Relaxed structures from a DFT study of a 5-layer stack of WS2 in AbA BaB CbC BcB CbC stacking; sites lettered from the bottom, anions in capitals

They can include metastable forms, forms that only their symmetry keeps from distorting, and reference structures, such as a clean host or a free molecule. Many lattices were held, and may come from another functional.

A free-standing sheet (10 S and 5 W atoms), relaxed in r2SCAN+rVV10:
15
Lattice="2.7482 -1.5867 0 2.7482 1.5867 0 0 0 43" pbc="T T F"
S 0 0 7.421
W 1.832 0 8.986
S 0 0 10.552
S 1.832 0 13.685
W 0 0 15.25
S 1.832 0 16.814
S 3.664 0 19.931
W 1.832 0 21.496
S 3.664 0 23.061
S 1.832 0 26.187
W 3.664 0 27.752
S 1.832 0 29.317
S 3.664 0 32.451
W 1.832 0 34.016
S 3.664 0 35.581

A free-standing sheet (10 S and 5 W atoms), relaxed in rev-vdW-DF2:
15
Lattice="2.7455 -1.5851 0 2.7455 1.5851 0 0 0 43" pbc="T T F"
S 0 0 7.495
W 1.83 0 9.073
S 0 0 10.653
S 1.83 0 13.709
W 0 0 15.289
S 1.83 0 16.868
S 3.661 0 19.918
W 1.83 0 21.497
S 3.661 0 23.077
S 1.83 0 26.133
W 3.661 0 27.713
S 1.83 0 29.293
S 3.661 0 32.349
W 1.83 0 33.929
S 3.661 0 35.507

A free-standing sheet (10 S and 5 W atoms), relaxed in optB86b-vdW:
15
Lattice="2.7439 -1.5842 0 2.7439 1.5842 0 0 0 43" pbc="T T F"
S 0 0 7.454
W 1.829 0 9.033
S 0 0 10.613
S 1.829 0 13.689
W 0 0 15.27
S 1.829 0 16.849
S 3.659 0 19.916
W 1.829 0 21.496
S 3.659 0 23.076
S 1.829 0 26.152
W 3.659 0 27.732
S 1.829 0 29.313
S 3.659 0 32.389
W 1.829 0 33.97
S 3.659 0 35.549

A free-standing sheet (10 S and 5 W atoms), relaxed in LDA:
15
Lattice="2.7114 -1.5654 0 2.7114 1.5654 0 0 0 43" pbc="T T F"
S 0 0 7.776
W 1.808 0 9.341
S 0 0 10.908
S 1.808 0 13.855
W 0 0 15.422
S 1.808 0 16.987
S 3.615 0 19.928
W 1.808 0 21.495
S 3.615 0 23.061
S 1.808 0 26.014
W 3.615 0 27.58
S 1.808 0 29.147
S 3.615 0 32.096
W 1.808 0 33.662
S 3.615 0 35.227
